Relaxed structures from a DFT study of the aqueous cleavage of the Si-O bond of SiF2-O in the ring SiF2O(SiH2O)2 (a cluster model of strained SiO2) by OH⁻; 3 further explicit waters

They can include metastable forms and fragments. Learned potentials proposed many of the starting structures.

The reactants' complex (2 F, 11 H, 7 O and 3 Si atoms, charge -1, singlet), relaxed in B3LYP-D4 in a continuum of water:
23
pbc="F F F"
F 0.028 -1.51 -2.983
Si -0.303 -0.931 -1.532
F -0.71 0.574 -1.841
O 1.026 -1.052 -0.625
Si 1.263 -1.776 0.864
O -0.118 -2.611 1.197
Si -1.631 -2.609 0.544
O -1.513 -1.789 -0.905
O -0.948 0.357 1.133
O 0.637 2.373 0.745
O -1.003 3.583 -0.892
O 2.638 1.567 -0.725
H 1.547 -0.754 1.88
H 2.373 -2.733 0.717
H -2.016 -3.998 0.24
H -2.607 -1.948 1.421
H -1.832 0.689 0.92
H -0.334 1.162 1.018
H 0.864 2.867 1.545
H -0.36 3.144 -0.239
H -1.294 2.857 -1.462
H 2.41 0.64 -0.892
H 1.883 1.898 -0.131

The products' complex (2 F, 11 H, 7 O and 3 Si atoms, charge -1, singlet), relaxed in B3LYP-D4 in a continuum of water:
23
pbc="F F F"
F 1.667 -0.259 1.842
Si 0.08 0.443 1.798
F -1.471 1.186 1.772
O -0.537 -0.881 0.99
Si 0.05 -2.234 0.296
O 1.091 -1.9 -0.926
Si 1.733 -0.821 -1.982
O 0.59 -0.011 -2.827
O 0.654 1.718 0.861
O -3.029 0.894 -0.446
O 0.029 0.498 3.467
O -0.688 1.943 -1.564
H 0.764 -3.082 1.274
H -1.108 -2.961 -0.27
H 2.524 -1.591 -2.962
H 2.58 0.126 -1.218
H 1.598 1.645 0.657
H -3.126 -0.046 -0.661
H -2.544 0.905 0.407
H 0.827 0.139 3.882
H 0.089 0.731 -2.372
H -0.2 1.963 -0.707
H -1.573 1.594 -1.311

An intermediate (2 F, 11 H, 7 O and 3 Si atoms, charge -1, singlet), relaxed in B3LYP-D4 in a continuum of water:
23
pbc="F F F"
F -1.139 1.906 2.491
Si -0.723 0.769 1.377
F -0.217 -0.227 2.721
O 0.857 0.77 0.84
Si 1.768 1.347 -0.385
O 0.78 2.121 -1.456
Si -0.854 2.384 -1.312
O -1.332 1.772 0.104
O -1.286 -1.562 -1.533
O 1.149 -2.579 -0.777
O -1.799 -0.445 0.931
O 1.017 -2.628 2.019
H 2.761 2.307 0.142
H 2.441 0.227 -1.075
H -1.102 3.842 -1.372
H -1.524 1.71 -2.45
H -1.316 -0.885 -2.225
H 0.312 -2.175 -1.116
H 1.852 -1.974 -1.06
H -1.771 -1.22 1.512
H -1.551 -1.102 -0.701
H 0.618 -1.778 2.289
H 1.059 -2.582 1.037
